Relaxed structures from a DFT study of SiH3(NMe2) adsorbed on hydroxylated hexagonal La2O3(0001), with 10.0 OH per nm²

They can include metastable forms and reference structures, such as a clean host or a free molecule. Learned potentials proposed many of the starting structures, and made any amorphous part.

A slab (C2H21La36NO60Si), relaxed in r2SCAN+rVV10 with the first 45 atoms held:
121
Lattice="11.7859 0 0 -5.893 10.2069 0 0 0 33" pbc="T T F"
O 1.963 1.134 5
O 5.891 1.134 5
O 9.82 1.134 5
O -0.001 4.536 5
O 3.927 4.536 5
O 7.856 4.536 5
O -1.966 7.938 5
O 1.963 7.938 5
O 5.891 7.938 5
La -0.001 2.267 5.603
La 3.928 2.267 5.603
La 7.856 2.267 5.603
La -1.965 5.67 5.603
La 1.963 5.67 5.603
La 5.892 5.67 5.603
La -3.93 9.072 5.603
La -0.001 9.072 5.603
La 3.928 9.072 5.603
O 3.926 0 7.106
O 7.855 0 7.106
O 11.784 0 7.106
O 1.962 3.402 7.106
O 5.891 3.402 7.106
O 9.82 3.402 7.106
O -0.002 6.805 7.106
O 3.926 6.805 7.106
O 7.855 6.805 7.106
La 1.96 1.131 8.585
La 5.888 1.131 8.585
La 9.817 1.131 8.585
La -0.005 4.533 8.585
La 3.924 4.533 8.585
La 7.853 4.533 8.585
La -1.969 7.936 8.585
La 1.96 7.936 8.585
La 5.888 7.936 8.585
O -0.004 2.265 9.241
O 3.924 2.265 9.241
O 7.853 2.265 9.241
O -1.968 5.668 9.241
O 1.96 5.668 9.241
O 5.889 5.668 9.241
O -3.933 9.07 9.241
O -0.004 9.07 9.241
O 3.924 9.07 9.241
O 5.882 1.048 11.025
O 1.891 1.163 11.038
O 9.884 1.171 11.046
O 5.886 7.928 10.958
O 3.973 4.572 11.09
O 7.785 4.576 11.075
O -1.914 7.887 11.125
O 1.934 7.907 11.133
O 0.001 4.557 11.26
La 3.9 2.223 11.668
La 7.864 2.231 11.683
La 2.046 5.644 11.749
La 5.886 5.775 11.727
La -3.973 9.082 11.744
La -0.001 9.07 11.662
La 3.994 9.105 11.748
La -0.007 2.238 11.812
La -2.059 5.63 11.754
O 5.851 2.83 13.177
O 5.989 9.865 13.187
O 2.502 3.198 13.333
O 9.225 3.281 13.313
O -4.033 7.16 13.299
O 4.029 7.24 13.297
O 3.665 0.192 13.42
O 8.099 0.273 13.439
H 5.879 3.694 13.668
O 0.037 8.697 14.029
O 1.724 5.82 14.134
O -1.658 5.875 14.128
O 5.861 5.207 14.244
O -0.06 2.346 14.353
La 5.873 0.831 14.672
La 1.973 1.331 14.749
La 5.895 7.806 14.725
La 8.079 4.715 14.817
La 9.661 1.42 14.869
La 3.691 4.612 14.859
La -2.013 8.016 14.927
La 2.096 7.974 14.901
La -0.005 4.626 15.164
O 4.195 2.298 15.714
O 7.399 2.477 15.679
O 4.183 9.341 15.65
O -4.166 9.395 15.848
O 3.876 6.578 16.259
O -3.853 6.677 16.298
O 0.089 6.886 16.28
O 1.841 3.538 16.383
O -1.928 3.677 16.361
O -1.154 9.679 16.536
H 7.575 2.288 16.61
H 4.098 9.262 16.622
H 4.154 2.283 16.675
H -4.09 8.943 16.694
O 1.403 9.842 16.655
H 0.459 9.575 16.875
H 7.97 6.529 17.247
H 3.854 6.775 17.2
H 0.059 7.19 17.192
H -1.684 10.096 17.218
H 8.996 1.065 17.257
H 9.633 3.413 17.256
H 1.979 3.513 17.333
H 10.88 0.969 18.005
Si 8.155 0.032 18.131
H 5.915 9.684 18.244
C 10.962 0.07 18.622
N 3.833 9.521 18.575
H 7.529 1.193 18.885
H 1.496 9.133 18.867
H 4.764 7.689 19.037
H 3.006 7.759 19.345
C 3.936 8.325 19.389
H 11.211 0.382 19.646
H 4.141 8.553 20.445

A slab (C2H21La36NO60Si), relaxed in r2SCAN+rVV10 with the first 45 atoms held:
121
Lattice="11.7859 0 0 -5.893 10.2069 0 0 0 33" pbc="T T F"
O 1.963 1.134 5
O 5.891 1.134 5
O 9.82 1.134 5
O -0.001 4.536 5
O 3.927 4.536 5
O 7.856 4.536 5
O -1.966 7.938 5
O 1.963 7.938 5
O 5.891 7.938 5
La -0.001 2.267 5.603
La 3.928 2.267 5.603
La 7.856 2.267 5.603
La -1.965 5.67 5.603
La 1.963 5.67 5.603
La 5.892 5.67 5.603
La -3.93 9.072 5.603
La -0.001 9.072 5.603
La 3.928 9.072 5.603
O 3.926 0 7.106
O 7.855 0 7.106
O 11.784 0 7.106
O 1.962 3.402 7.106
O 5.891 3.402 7.106
O 9.82 3.402 7.106
O -0.002 6.805 7.106
O 3.926 6.805 7.106
O 7.855 6.805 7.106
La 1.96 1.131 8.585
La 5.888 1.131 8.585
La 9.817 1.131 8.585
La -0.005 4.533 8.585
La 3.924 4.533 8.585
La 7.853 4.533 8.585
La -1.969 7.936 8.585
La 1.96 7.936 8.585
La 5.888 7.936 8.585
O -0.004 2.265 9.241
O 3.924 2.265 9.241
O 7.853 2.265 9.241
O -1.968 5.668 9.241
O 1.96 5.668 9.241
O 5.889 5.668 9.241
O -3.933 9.07 9.241
O -0.004 9.07 9.241
O 3.924 9.07 9.241
O 5.887 1.04 11.031
O 1.889 1.171 11.043
O 9.88 1.165 11.042
O 5.892 7.931 10.955
O 3.979 4.574 11.077
O 7.793 4.576 11.083
O -1.924 7.894 11.125
O 1.926 7.9 11.129
O -0.001 4.562 11.269
La 3.904 2.23 11.664
La 7.869 2.23 11.676
La 5.882 5.779 11.731
La -3.985 9.093 11.75
La -0.002 9.06 11.658
La 3.988 9.094 11.75
La -0.014 2.238 11.809
La -2.058 5.636 11.758
La 2.055 5.642 11.755
O 5.867 2.832 13.156
O 5.923 9.871 13.182
O 2.542 3.233 13.339
O 9.25 3.249 13.311
O -4.031 7.22 13.318
O 4.044 7.185 13.262
O 3.675 0.241 13.43
O 8.097 0.231 13.448
H 5.887 3.692 13.656
O 0.009 8.691 14.038
O 1.71 5.846 14.145
O -1.693 5.858 14.139
O 5.898 5.193 14.239
O -0.011 2.356 14.342
La 5.869 0.829 14.622
La 5.884 7.821 14.732
La 2.03 1.391 14.784
La 9.724 1.389 14.838
La 8.086 4.659 14.844
La 3.71 4.666 14.854
La 2.07 7.985 14.918
La -2.043 8.001 14.95
La -0.008 4.63 15.167
O 7.495 2.35 15.641
O 4.267 2.356 15.721
O 4.137 9.345 15.674
O -4.17 9.423 15.846
O 3.936 6.595 16.233
O 7.912 6.652 16.28
O 0.002 6.869 16.281
O -1.893 3.632 16.359
O 1.859 3.562 16.368
O -1.129 9.741 16.524
H 7.384 2.18 16.601
H 3.971 9.161 16.646
H 4.355 2.342 16.68
H -4.139 9.074 16.742
O 1.379 9.496 16.942
H 0.368 9.585 16.955
H 3.915 7.03 17.091
H 4.259 0.005 17.19
H 9.621 3.344 17.236
H 7.909 6.559 17.237
H 0.009 7.213 17.178
H 2.064 3.54 17.306
H 9.188 1.147 17.602
H 7.016 1.39 17.933
Si 8.088 0.226 18.123
N 3.472 9.058 18.32
H 2.064 7.496 18.447
H 11.002 0.149 18.535
C 2.904 7.908 19.013
H 3.647 7.111 19.147
H 5.386 8.711 19.137
C 4.642 9.514 19.053
H 7.801 0.194 19.608
H 2.536 8.173 20.02
H 4.399 9.841 20.08

A slab (C2H21La36NO60Si), relaxed in r2SCAN+rVV10 with the first 45 atoms held:
121
Lattice="11.7859 0 0 -5.893 10.2069 0 0 0 33" pbc="T T F"
O 1.963 1.134 5
O 5.891 1.134 5
O 9.82 1.134 5
O -0.001 4.536 5
O 3.927 4.536 5
O 7.856 4.536 5
O -1.966 7.938 5
O 1.963 7.938 5
O 5.891 7.938 5
La -0.001 2.267 5.603
La 3.928 2.267 5.603
La 7.856 2.267 5.603
La -1.965 5.67 5.603
La 1.963 5.67 5.603
La 5.892 5.67 5.603
La -3.93 9.072 5.603
La -0.001 9.072 5.603
La 3.928 9.072 5.603
O 3.926 0 7.106
O 7.855 0 7.106
O 11.784 0 7.106
O 1.962 3.402 7.106
O 5.891 3.402 7.106
O 9.82 3.402 7.106
O -0.002 6.805 7.106
O 3.926 6.805 7.106
O 7.855 6.805 7.106
La 1.96 1.131 8.585
La 5.888 1.131 8.585
La 9.817 1.131 8.585
La -0.005 4.533 8.585
La 3.924 4.533 8.585
La 7.853 4.533 8.585
La -1.969 7.936 8.585
La 1.96 7.936 8.585
La 5.888 7.936 8.585
O -0.004 2.265 9.241
O 3.924 2.265 9.241
O 7.853 2.265 9.241
O -1.968 5.668 9.241
O 1.96 5.668 9.241
O 5.889 5.668 9.241
O -3.933 9.07 9.241
O -0.004 9.07 9.241
O 3.924 9.07 9.241
O 5.893 1.049 11.022
O 1.896 1.177 11.032
O 9.876 1.172 11.035
O 5.891 7.923 10.955
O 3.989 4.572 11.08
O 7.8 4.574 11.095
O -1.93 7.896 11.131
O 1.91 7.894 11.143
O -0.011 4.551 11.265
La 3.909 2.225 11.676
La 7.871 2.225 11.683
La 2.041 5.626 11.733
La 5.888 5.775 11.721
La -3.997 9.112 11.745
La -0.012 9.074 11.661
La 3.988 9.105 11.733
La -0.003 2.217 11.837
La -2.049 5.637 11.76
O 5.862 9.915 13.115
O 5.89 2.808 13.185
O 2.533 3.242 13.326
O 9.273 3.233 13.326
O 4.013 7.179 13.283
O -4.02 7.258 13.323
O 3.659 0.249 13.423
O 8.121 0.189 13.448
H 5.891 3.67 13.674
O -0.027 8.694 14.035
O 1.652 5.86 14.107
O 5.911 5.217 14.227
O -1.704 5.853 14.166
O 0.028 2.362 14.396
La 5.855 0.82 14.713
La 5.887 7.8 14.737
La 9.755 1.38 14.826
La 3.7 4.713 14.807
La 2.098 8.014 14.791
La 2.109 1.419 14.862
La 8.084 4.646 14.857
La -2.101 8.029 14.9
La -0.006 4.639 15.17
O 7.488 2.373 15.678
O 4.331 2.514 15.689
O 4.131 9.327 15.654
O -4.394 9.448 15.772
O 3.85 6.614 16.25
O 7.898 6.658 16.252
O 0.024 7.039 16.341
O -1.887 3.619 16.388
O 1.881 3.631 16.392
O -1.691 9.99 16.378
H 7.701 2.126 16.59
H 4.262 2.3 16.625
H 4.073 9.217 16.626
H -3.958 9.341 16.624
O 1.213 9.691 16.689
H 0.583 8.953 16.835
H 7.866 6.698 17.211
H 3.801 6.863 17.177
H 9.658 3.399 17.291
H 2.147 3.651 17.314
H 0.084 6.949 17.299
H -1.347 10.008 17.275
H 8.716 0.937 17.375
H 10.64 1.012 18.031
H 5.853 9.848 18.229
Si 2.155 9.963 18.175
C 10.837 0.115 18.624
N 3.812 9.416 18.56
H 1.574 8.639 18.704
H 4.967 7.697 18.954
H 7.325 0.681 19.125
H 3.22 7.548 19.295
C 4.078 8.221 19.337
H 11.048 0.434 19.654
H 4.273 8.445 20.395

A slab (C2H21La36NO60Si), relaxed in r2SCAN+rVV10 with the first 45 atoms held:
121
Lattice="11.7859 0 0 -5.893 10.2069 0 0 0 33" pbc="T T F"
O 1.963 1.134 5
O 5.891 1.134 5
O 9.82 1.134 5
O -0.001 4.536 5
O 3.927 4.536 5
O 7.856 4.536 5
O -1.966 7.938 5
O 1.963 7.938 5
O 5.891 7.938 5
La -0.001 2.267 5.603
La 3.928 2.267 5.603
La 7.856 2.267 5.603
La -1.965 5.67 5.603
La 1.963 5.67 5.603
La 5.892 5.67 5.603
La -3.93 9.072 5.603
La -0.001 9.072 5.603
La 3.928 9.072 5.603
O 3.926 0 7.106
O 7.855 0 7.106
O 11.784 0 7.106
O 1.962 3.402 7.106
O 5.891 3.402 7.106
O 9.82 3.402 7.106
O -0.002 6.805 7.106
O 3.926 6.805 7.106
O 7.855 6.805 7.106
La 1.96 1.131 8.585
La 5.888 1.131 8.585
La 9.817 1.131 8.585
La -0.005 4.533 8.585
La 3.924 4.533 8.585
La 7.853 4.533 8.585
La -1.969 7.936 8.585
La 1.96 7.936 8.585
La 5.888 7.936 8.585
O -0.004 2.265 9.241
O 3.924 2.265 9.241
O 7.853 2.265 9.241
O -1.968 5.668 9.241
O 1.96 5.668 9.241
O 5.889 5.668 9.241
O -3.933 9.07 9.241
O -0.004 9.07 9.241
O 3.924 9.07 9.241
O 1.888 1.145 11.041
O 5.879 1.055 11.019
O 9.887 1.192 11.036
O 5.893 7.92 10.967
O 3.965 4.567 11.108
O 7.787 4.583 11.085
O -1.916 7.884 11.12
O 1.927 7.911 11.1
O 0.005 4.554 11.273
La 3.896 2.21 11.685
La 7.853 2.228 11.687
La -2.048 5.635 11.749
La 5.877 5.765 11.722
La -3.96 9.07 11.749
La 0.002 9.078 11.661
La 3.969 9.119 11.725
La 0.003 2.236 11.811
La 2.048 5.666 11.76
O 5.836 2.821 13.191
O 5.976 9.834 13.2
O 3.993 7.267 13.253
O 3.637 0.16 13.415
O 8.141 0.274 13.373
O 2.471 3.152 13.35
O 9.179 3.275 13.359
O -4.002 7.162 13.376
H 5.891 3.676 13.684
O 0.058 8.661 13.997
O -1.634 5.843 14.115
O 1.736 5.78 14.146
O 5.873 5.236 14.25
O -0.097 2.296 14.352
La 5.902 0.784 14.743
La 5.824 7.859 14.654
La 1.959 1.288 14.751
La 8.088 4.74 14.795
La 9.598 1.4 14.882
La 3.705 4.578 14.873
La -1.966 8.008 14.935
La 2.092 7.954 14.955
La 0.012 4.575 15.133
O 4.194 2.268 15.728
O 7.42 2.513 15.665
O -4.064 9.253 15.809
O 4.382 9.466 15.806
O 3.836 6.62 16.175
O 0.041 6.836 16.291
O 1.84 3.492 16.388
O -1.906 3.667 16.411
O 1.685 9.938 16.353
O -1.107 9.698 16.541
H 7.44 2.378 16.618
H 4.098 2.244 16.685
H -4.162 8.995 16.731
H 3.961 9.3 16.657
O -3.254 6.462 16.756
H 0.969 9.81 16.991
H 6.813 4.828 17.104
H -2.495 5.987 17.125
H 4.242 6.43 17.053
H -1.802 10.067 17.089
H -0.005 7.248 17.159
H 6.515 7.46 17.235
H 1.974 3.508 17.339
H 9.62 3.542 17.327
Si 6.96 6.149 17.817
H 5.271 3.857 18.422
N 5.304 5.946 18.562
H 5.115 7.983 19.009
C 4.996 4.649 19.127
H 7.804 6.131 19.056
H 3.922 4.56 19.341
C 4.91 7.011 19.466
H 3.836 6.964 19.683
H 5.529 4.448 20.073
H 5.444 6.974 20.432

A slab (C2H21La36NO60Si), relaxed in r2SCAN+rVV10 with the first 45 atoms held:
121
Lattice="11.7859 0 0 -5.893 10.2069 0 0 0 33" pbc="T T F"
O 1.963 1.134 5
O 5.891 1.134 5
O 9.82 1.134 5
O -0.001 4.536 5
O 3.927 4.536 5
O 7.856 4.536 5
O -1.966 7.938 5
O 1.963 7.938 5
O 5.891 7.938 5
La -0.001 2.267 5.603
La 3.928 2.267 5.603
La 7.856 2.267 5.603
La -1.965 5.67 5.603
La 1.963 5.67 5.603
La 5.892 5.67 5.603
La -3.93 9.072 5.603
La -0.001 9.072 5.603
La 3.928 9.072 5.603
O 3.926 0 7.106
O 7.855 0 7.106
O 11.784 0 7.106
O 1.962 3.402 7.106
O 5.891 3.402 7.106
O 9.82 3.402 7.106
O -0.002 6.805 7.106
O 3.926 6.805 7.106
O 7.855 6.805 7.106
La 1.96 1.131 8.585
La 5.888 1.131 8.585
La 9.817 1.131 8.585
La -0.005 4.533 8.585
La 3.924 4.533 8.585
La 7.853 4.533 8.585
La -1.969 7.936 8.585
La 1.96 7.936 8.585
La 5.888 7.936 8.585
O -0.004 2.265 9.241
O 3.924 2.265 9.241
O 7.853 2.265 9.241
O -1.968 5.668 9.241
O 1.96 5.668 9.241
O 5.889 5.668 9.241
O -3.933 9.07 9.241
O -0.004 9.07 9.241
O 3.924 9.07 9.241
O 5.883 1.045 11.011
O 1.893 1.163 11.045
O 9.888 1.176 11.043
O 5.89 7.933 10.962
O 3.982 4.571 11.095
O 7.785 4.577 11.085
O -1.929 7.886 11.128
O 1.933 7.894 11.131
O -0.004 4.568 11.25
La 3.916 2.217 11.676
La 7.852 2.221 11.675
La 5.887 5.784 11.741
La -0.001 9.067 11.658
La 3.982 9.103 11.746
La -0.003 2.254 11.786
La -2.063 5.633 11.759
La 2.049 5.637 11.755
La -3.977 9.084 11.754
O 5.876 2.783 13.201
O 5.945 9.873 13.241
O 2.534 3.211 13.327
O 9.198 3.252 13.322
O -4.055 7.183 13.322
O 4.045 7.247 13.312
O 3.633 0.172 13.421
O 8.144 0.204 13.384
H 5.878 3.651 13.68
O 0.01 8.66 13.992
O -1.701 5.837 14.149
O 1.714 5.809 14.143
O -0.052 2.389 14.302
O 5.861 5.183 14.26
La 5.886 0.77 14.745
La 1.976 1.343 14.73
La 9.702 1.388 14.779
La 8.069 4.674 14.837
La 5.884 7.83 14.756
La 3.686 4.61 14.867
La -2.034 8.01 14.93
La 2.083 8.005 14.88
La -0.008 4.642 15.191
O 4.195 2.277 15.727
O 7.478 2.405 15.718
O 4.294 9.437 15.814
O -4.13 9.408 15.868
O 3.873 6.62 16.25
O 7.902 6.634 16.314
O 0.05 6.893 16.289
O 1.829 3.517 16.369
O -1.885 3.582 16.38
O 1.609 9.873 16.436
H 7.611 1.968 16.569
H 3.763 9.409 16.62
O -1.171 9.666 16.555
H 4.165 2.457 16.679
H -4.108 9.015 16.745
H 0.835 9.678 16.985
H -1.865 10.18 16.976
H -0.042 7.345 17.133
H 6.299 3.757 17.201
H 3.781 6.823 17.184
H 2.027 3.341 17.292
H 9.607 3.481 17.288
H 7.955 6.582 17.272
H 5.379 5.2 17.665
C 5.802 4.263 18.036
H 5.746 1.578 18.159
N 4.75 3.394 18.559
H 6.565 4.498 18.795
H 3.076 5.363 18.87
C 5.277 2.104 18.997
H 4.468 1.47 19.369
Si 3.514 4.112 19.531
H 2.389 3.145 19.615
H 6.026 2.209 19.795
H 3.945 4.431 20.925
